Relaxed structures: In0.1875Al0.5625Ga0.25N/Al0.1875Ga0.8125N on GaN(10−10)

Each layer is strained to the substrate's lattice, and an alloy is one quasirandom cell.

Bulk In0.1875Al0.5625Ga0.25N, strained in its (10-10) plane (9 Al, 4 Ga, 3 In and 16 N atoms), relaxed in r2SCAN+rVV10:
32
Lattice="10.362 0 0 0 6.364 0 0 -3.182 5.5595" pbc="T T T"
N 5.767 4.875 0.825
N 5.977 1.503 0.867
Al 9.089 1.574 0.937
N 0.651 4.779 0.943
Ga 3.805 4.789 0.94
Al 9.108 4.778 0.905
In 3.875 1.58 0.958
N 0.626 1.581 1.058
Ga 6.528 -0.022 1.846
N 8.493 -0.024 1.848
N 8.648 3.19 1.849
Al 1.224 -0.005 1.878
Al 1.216 3.184 1.875
In 6.535 3.228 1.866
N 3.117 -0.09 1.982
N 3.132 3.275 1.97
N 0.527 0.107 3.615
N 0.572 3.075 3.632
Al 3.906 0.005 3.693
N 5.841 0.042 3.705
Al 9.02 0.021 3.698
Al 3.872 3.178 3.712
Al 9.073 3.151 3.71
N 5.769 3.14 3.816
N 3.378 -1.58 4.492
In 1.267 -1.579 4.61
Ga 6.514 -1.602 4.606
N 8.515 -1.6 4.624
Ga 1.279 1.582 4.617
N 3.257 1.582 4.592
Al 6.458 1.602 4.636
N 8.392 1.592 4.646

A superlattice of the two layers (24 Al, 34 Ga, 6 In and 64 N atoms), relaxed in r2SCAN:
128
Lattice="10.362 0 0 0 6.364 0 0 0 22.0455" pbc="T T T"
N 5.929 1.489 0.858
N 0.683 1.585 0.927
In 3.826 1.576 0.92
N 5.755 4.89 0.892
Al 9.126 1.577 0.961
N 0.658 4.786 0.973
Ga 3.807 4.8 0.98
Al 9.124 4.784 0.975
Al 1.239 0.013 1.861
Al 1.234 3.177 1.851
In 6.536 3.204 1.859
N 8.657 3.181 1.875
Ga 6.529 6.363 1.871
N 8.501 6.359 1.877
N 3.142 3.269 1.98
N 3.119 6.287 2.009
N 0.534 0.125 3.599
N 0.582 3.068 3.612
Al 3.915 0.012 3.712
N 5.849 0.05 3.727
Al 9.028 0.03 3.713
Al 9.08 3.15 3.722
Al 3.887 3.178 3.723
N 5.784 3.141 3.825
N 3.389 4.785 4.513
Ga 1.291 1.587 4.616
N 3.267 1.586 4.61
In 1.274 4.79 4.59
Ga 6.519 4.767 4.618
N 8.529 4.767 4.626
Al 6.468 1.606 4.653
N 8.401 1.596 4.652
N 5.779 1.686 6.401
N 5.977 4.693 6.442
N 0.659 1.597 6.499
Ga 3.817 1.604 6.513
Al 9.115 1.597 6.454
In 3.872 4.761 6.549
Al 9.103 4.759 6.485
N 0.645 4.765 6.614
Al 1.226 0.009 7.44
N 8.654 0.01 7.384
Al 1.232 3.17 7.439
Ga 6.534 3.161 7.408
N 8.503 3.16 7.379
In 6.539 0.045 7.463
N 3.142 0.107 7.566
N 3.121 3.075 7.568
Al 9.021 3.195 9.214
N 0.534 3.27 9.178
N 0.579 6.275 9.2
Al 9.073 6.34 9.233
Al 3.877 0.008 9.314
Al 3.908 3.17 9.278
N 5.83 3.218 9.255
N 5.765 6.32 9.423
N 8.463 1.584 10.102
N 3.263 4.757 10.128
N 8.377 4.772 10.097
In 1.3 1.605 10.204
N 3.424 1.605 10.188
Ga 6.464 1.6 10.208
Ga 1.286 4.761 10.157
Al 6.461 4.756 10.193
N 5.853 1.596 12.047
Ga 9.051 1.59 12.003
N 0.689 4.765 12.046
Ga 3.861 4.761 12.001
N 5.834 4.752 11.973
Ga 9.071 4.766 11.959
Ga 3.899 1.596 12.055
N 0.637 1.592 12.213
Ga 6.467 3.192 12.941
N 8.417 3.192 12.907
Ga 6.473 6.341 12.912
N 8.424 6.346 12.9
N 3.181 6.355 12.909
Al 1.284 3.192 12.969
N 3.198 3.185 12.968
Al 1.275 6.347 12.958
N 0.661 3.193 14.746
Al 3.862 3.182 14.744
Ga 9.072 3.183 14.745
N 0.667 6.349 14.745
Ga 3.868 6.36 14.739
N 5.826 6.357 14.742
Ga 9.068 6.358 14.744
N 5.766 3.183 14.752
N 3.254 1.623 15.631
N 3.255 4.737 15.626
Ga 1.292 1.591 15.67
Ga 6.458 1.595 15.651
N 8.425 1.591 15.663
Ga 1.296 4.769 15.686
Ga 6.46 4.764 15.657
N 8.422 4.769 15.668
N 0.69 1.589 17.541
Ga 3.852 1.59 17.489
N 5.815 1.595 17.485
Ga 9.08 1.589 17.507
N 0.683 4.774 17.541
Ga 3.861 4.771 17.471
N 5.818 4.768 17.485
Ga 9.077 4.773 17.505
Al 1.28 3.187 18.402
N 3.179 3.194 18.376
Ga 6.469 3.183 18.397
N 8.425 3.182 18.425
N 3.195 6.348 18.406
Al 1.289 6.358 18.4
Ga 6.461 6.362 18.381
N 8.417 6.362 18.421
N 5.771 0.001 20.188
N 0.658 3.201 20.189
Ga 3.87 3.201 20.196
N 5.837 3.187 20.238
N 0.652 6.348 20.179
Al 3.86 6.351 20.177
Ga 9.066 3.193 20.269
Ga 9.069 6.354 20.259
N 3.201 1.555 20.957
Ga 1.261 1.588 21.096
Ga 6.509 1.563 21.093
N 3.252 4.817 21.135
Ga 6.455 4.807 21.136
N 8.475 1.587 21.214
Ga 1.29 4.781 21.151
N 8.434 4.778 21.241
